Relaxed structures: P-3m1 SiTe2(0001) on P63/mmc AgAlO2(11-20)

10 cells of SiTe2(0001) on 2 of AgAlO2(11-20), with [5-4-10] along [1-100]; the film is strained by +1.8% and −3.9% in the plane and +1.5% along its normal. The learned potential PET-MAD placed the film on the substrate, for up to three pairs of terminations. DFT then relaxed up to 6 Å on each side of the interface, with the rest of the substrate held and the rest of the film rigid, and the same atoms of each slab alone.

The interface (52 Ag, 52 Al, 104 O, 20 Si and 40 Te atoms), relaxed in r2SCAN+rVV10:
268
Lattice="-9.9391 0 0 -4.9696 -12.2236 0 0 0 43.2" pbc="T T F"
O -11.395 -11.29 6.633
O -6.426 -11.29 6.633
Ag -11.434 -9.171 6.57
Ag -6.464 -9.171 6.57
O -11.397 -7.053 6.637
O -6.428 -7.053 6.637
O -8.479 -5.179 6.633
O -3.509 -5.179 6.633
Ag -8.437 -3.06 6.572
Ag -3.467 -3.06 6.572
O -8.48 -0.943 6.64
O -3.511 -0.943 6.64
Al -9.938 -6.115 6.935
Al -4.968 -6.115 6.935
Al -9.938 -0.003 6.936
Al -4.968 -0.003 6.936
Al -7.454 -6.113 7.991
Al -2.484 -6.113 7.991
Al -7.454 -0.002 7.99
Al -2.485 -0.002 7.99
Ag -9.037 -9.168 8.068
Ag -4.068 -9.168 8.068
Ag -10.837 -3.057 8.067
Ag -5.867 -3.057 8.067
O -14.016 -11.244 8.154
O -9.047 -11.244 8.154
O -9.048 -7.095 8.155
O -4.078 -7.095 8.155
O -10.829 -5.133 8.153
O -5.86 -5.133 8.153
O -5.86 -0.982 8.155
O -0.89 -0.982 8.155
O -11.578 -11.277 9.535
O -6.609 -11.277 9.535
Ag -11.559 -9.168 9.518
Ag -6.589 -9.168 9.518
O -11.579 -7.061 9.537
O -6.609 -7.061 9.537
O -8.299 -5.166 9.535
O -3.33 -5.166 9.535
Ag -8.316 -3.056 9.517
Ag -3.347 -3.056 9.517
O -8.3 -0.948 9.536
O -3.33 -0.948 9.536
Al -9.94 -6.112 9.611
Al -4.97 -6.112 9.611
Al -4.97 -0.001 9.611
Al -0.001 -0.001 9.611
O -14.076 -11.268 11
O -9.107 -11.268 11
Ag -9.096 -9.167 10.973
Ag -4.127 -9.167 10.973
O -9.107 -7.068 11
O -4.137 -7.068 11
Al -7.455 -6.111 10.964
Al -2.485 -6.111 10.964
O -10.772 -5.157 11
O -5.802 -5.157 11
Ag -10.78 -3.055 10.972
Ag -5.81 -3.055 10.972
O -5.803 -0.955 11.001
O -0.834 -0.955 11.001
Al -7.456 0.001 10.964
Al -2.486 0.001 10.964
O -11.596 -11.27 12.419
O -6.626 -11.27 12.419
Ag -11.596 -9.168 12.419
Ag -6.626 -9.168 12.419
O -11.596 -7.065 12.419
O -6.626 -7.065 12.419
Al -9.939 -6.112 12.419
Al -4.97 -6.112 12.419
O -8.283 -5.158 12.419
O -3.313 -5.158 12.419
Ag -8.283 -3.056 12.419
Ag -3.313 -3.056 12.419
O -8.283 -0.954 12.419
O -3.313 -0.954 12.419
Al -4.97 0 12.419
Al 0 0 12.419
O -14.081 -11.27 13.854
O -9.111 -11.27 13.854
Ag -9.111 -9.168 13.854
Ag -4.141 -9.168 13.854
O -9.111 -7.065 13.854
O -4.141 -7.065 13.854
Al -7.454 -6.112 13.854
Al -2.485 -6.112 13.854
O -10.767 -5.158 13.854
O -5.798 -5.158 13.854
Ag -10.767 -3.056 13.854
Ag -5.798 -3.056 13.854
O -5.798 -0.954 13.854
O -0.828 -0.954 13.854
Al -7.454 0 13.854
Al -2.485 0 13.854
O -11.596 -11.27 15.288
O -6.626 -11.27 15.288
Ag -11.596 -9.168 15.288
Ag -6.626 -9.168 15.288
O -11.596 -7.065 15.288
O -6.626 -7.065 15.288
Al -9.939 -6.112 15.288
Al -4.97 -6.112 15.288
O -8.283 -5.158 15.288
O -3.313 -5.158 15.288
Ag -8.283 -3.056 15.288
Ag -3.313 -3.056 15.288
O -8.283 -0.954 15.288
O -3.313 -0.954 15.288
Al -4.97 0 15.288
Al 0 0 15.288
O -14.081 -11.27 16.723
O -9.111 -11.27 16.723
Ag -9.111 -9.168 16.723
Ag -4.141 -9.168 16.723
O -9.111 -7.065 16.723
O -4.141 -7.065 16.723
Al -7.454 -6.112 16.723
Al -2.485 -6.112 16.723
O -10.767 -5.158 16.723
O -5.798 -5.158 16.723
Ag -10.767 -3.056 16.723
Ag -5.798 -3.056 16.723
O -5.798 -0.954 16.723
O -0.828 -0.954 16.723
Al -7.454 0 16.723
Al -2.485 0 16.723
O -11.596 -11.27 18.157
O -6.626 -11.27 18.157
Ag -11.596 -9.168 18.157
Ag -6.626 -9.168 18.157
O -11.596 -7.065 18.157
O -6.626 -7.065 18.157
Al -9.939 -6.112 18.157
Al -4.97 -6.112 18.157
O -8.283 -5.158 18.157
O -3.313 -5.158 18.157
Ag -8.283 -3.056 18.157
Ag -3.313 -3.056 18.157
O -8.283 -0.954 18.157
O -3.313 -0.954 18.157
Al -4.97 0 18.157
Al 0 0 18.157
O -14.074 -11.269 19.581
O -9.108 -11.267 19.584
Ag -9.101 -9.168 19.608
Ag -4.13 -9.169 19.607
O -9.105 -7.068 19.583
O -4.136 -7.068 19.578
Al -12.423 -6.112 19.606
Al -7.454 -6.112 19.606
O -10.77 -5.157 19.583
O -5.803 -5.155 19.58
Ag -10.777 -3.057 19.607
Ag -5.808 -3.055 19.609
O -5.802 -0.955 19.585
O -0.832 -0.957 19.578
Al -7.453 -0.001 19.609
Al -2.486 0 19.605
O -11.581 -11.277 21.046
O -6.612 -11.276 21.037
O -11.579 -7.064 21.041
O -6.612 -7.06 21.041
Al -9.938 -6.115 20.971
Al -4.968 -6.112 20.964
O -8.296 -5.164 21.046
O -3.325 -5.164 21.039
O -8.293 -0.952 21.044
O -3.329 -0.948 21.035
Al -9.938 -0.003 20.966
Al -4.97 0 20.978
Ag -11.567 -9.171 21.08
Ag -6.6 -9.169 21.074
Ag -8.308 -3.057 21.078
Ag -3.34 -3.056 21.076
O -14.029 -11.241 22.419
O -9.06 -11.24 22.434
O -9.061 -7.1 22.429
O -4.085 -7.104 22.408
O -10.817 -5.13 22.422
O -5.845 -5.125 22.42
O -5.85 -0.986 22.441
O -0.876 -0.992 22.405
Ag -9.066 -9.17 22.53
Ag -4.084 -9.173 22.523
Ag -10.821 -3.06 22.521
Ag -5.843 -3.055 22.531
Al -12.42 -6.116 22.559
Al -7.453 -6.113 22.562
Al -7.455 0 22.572
Al -2.483 -0.007 22.553
Al -4.954 -6.121 23.639
Al -0.008 -0.006 23.643
Al -9.947 -6.111 23.66
Al -4.961 -0.003 23.678
O -11.418 -11.291 23.915
O -6.448 -11.302 23.901
O -11.422 -7.046 23.92
O -6.433 -7.038 23.906
O -8.461 -5.196 23.925
O -3.484 -5.189 23.906
O -8.476 -0.928 23.927
O -3.475 -0.95 23.883
Ag -6.505 -9.16 24.007
Ag -8.414 -3.07 24.024
Ag -3.408 -3.057 24.038
Ag -11.493 -9.175 24.057
Te -13.224 -11.044 26.734
Te -3.784 -7.398 26.738
Te -10.673 -4.917 26.729
Te -1.249 -1.271 26.738
Te -10.124 -8.603 26.762
Te -7.215 -6.151 26.832
Te -4.295 -3.718 26.84
Te -7.66 -2.501 26.839
Te -4.746 -0.076 26.81
Te -6.749 -9.803 26.853
Si -11.553 -6.917 28.307
Si -7.585 -11.834 28.405
Si -11.071 -10.597 28.353
Si -4.588 -9.383 28.39
Si -8.563 -4.501 28.419
Si -2.109 -3.257 28.367
Si -9.094 -0.809 28.376
Si -8.068 -8.148 28.489
Si -5.133 -5.746 28.459
Si -5.604 -2.072 28.512
Te -5.467 -11.388 30.016
Te -8.977 -10.175 30.03
Te -12.411 -8.903 29.959
Te -9.488 -6.47 30.026
Te -2.959 -5.279 29.972
Te -9.936 -2.822 29.995
Te -3.444 -1.59 30.026
Te -6.981 -0.327 30.018
Te -5.94 -7.729 30.082
Te -6.47 -4.055 30.111
Te -9.871 -12.175 33.554
Te -13.349 -10.952 33.554
Te -6.889 -9.73 33.554
Te -10.367 -8.507 33.554
Te -3.907 -7.285 33.554
Te -7.386 -6.063 33.554
Te -10.864 -4.84 33.554
Te -4.404 -3.618 33.554
Te -7.883 -2.396 33.554
Te -1.422 -1.173 33.554
Si -7.737 -11.745 35.191
Si -11.216 -10.522 35.191
Si -4.756 -9.3 35.191
Si -8.234 -8.077 35.191
Si -11.713 -6.855 35.191
Si -5.253 -5.633 35.191
Si -8.731 -4.41 35.191
Si -2.271 -3.188 35.191
Si -5.75 -1.966 35.191
Si -9.228 -0.743 35.191
Te -5.6 -11.315 36.822
Te -9.078 -10.093 36.822
Te -12.557 -8.871 36.822
Te -6.096 -7.648 36.822
Te -9.575 -6.426 36.822
Te -3.115 -5.204 36.822
Te -6.594 -3.981 36.822
Te -10.072 -2.759 36.822
Te -3.612 -1.536 36.822
Te -7.09 -0.314 36.822

The strained slab of P-3m1 SiTe2(0001) alone (20 Si and 40 Te atoms), relaxed in r2SCAN+rVV10:
60
Lattice="-9.9391 0 0 -4.9696 -12.2236 0 0 0 23.04" pbc="T T F"
Te -13.144 -11.072 6.457
Te -6.683 -9.85 6.457
Te -10.162 -8.627 6.458
Te -3.7 -7.404 6.458
Te -7.179 -6.182 6.458
Te -10.658 -4.96 6.458
Te -4.198 -3.737 6.457
Te -7.677 -2.515 6.457
Te -1.218 -1.293 6.457
Te -4.697 -0.071 6.458
Si -7.549 -11.842 8.074
Si -11.026 -10.62 8.075
Si -4.565 -9.397 8.074
Si -8.043 -8.175 8.075
Si -11.522 -6.953 8.075
Si -5.061 -5.73 8.075
Si -8.54 -4.508 8.074
Si -2.081 -3.286 8.074
Si -5.56 -2.064 8.075
Si -9.039 -0.841 8.074
Te -5.424 -11.394 9.69
Te -8.902 -10.172 9.691
Te -12.38 -8.949 9.691
Te -5.919 -7.726 9.691
Te -9.398 -6.505 9.69
Te -2.937 -5.283 9.691
Te -6.417 -4.061 9.691
Te -9.896 -2.839 9.69
Te -3.435 -1.616 9.689
Te -6.914 -0.393 9.69
Te -9.775 -12.201 13.198
Te -13.254 -10.979 13.198
Te -6.793 -9.757 13.198
Te -10.272 -8.534 13.198
Te -3.811 -7.312 13.198
Te -7.29 -6.09 13.198
Te -10.769 -4.867 13.198
Te -4.308 -3.645 13.198
Te -7.787 -2.422 13.198
Te -1.327 -1.2 13.198
Si -7.642 -11.771 14.835
Si -11.12 -10.549 14.835
Si -4.66 -9.327 14.835
Si -8.139 -8.104 14.835
Si -11.617 -6.882 14.835
Si -5.157 -5.66 14.835
Si -8.636 -4.437 14.835
Si -2.175 -3.215 14.835
Si -5.654 -1.992 14.835
Si -9.133 -0.77 14.835
Te -5.504 -11.342 16.466
Te -8.983 -10.12 16.466
Te -12.461 -8.898 16.466
Te -6.001 -7.675 16.466
Te -9.479 -6.453 16.466
Te -3.019 -5.231 16.466
Te -6.498 -4.008 16.466
Te -9.977 -2.786 16.466
Te -3.516 -1.563 16.466
Te -6.995 -0.341 16.466
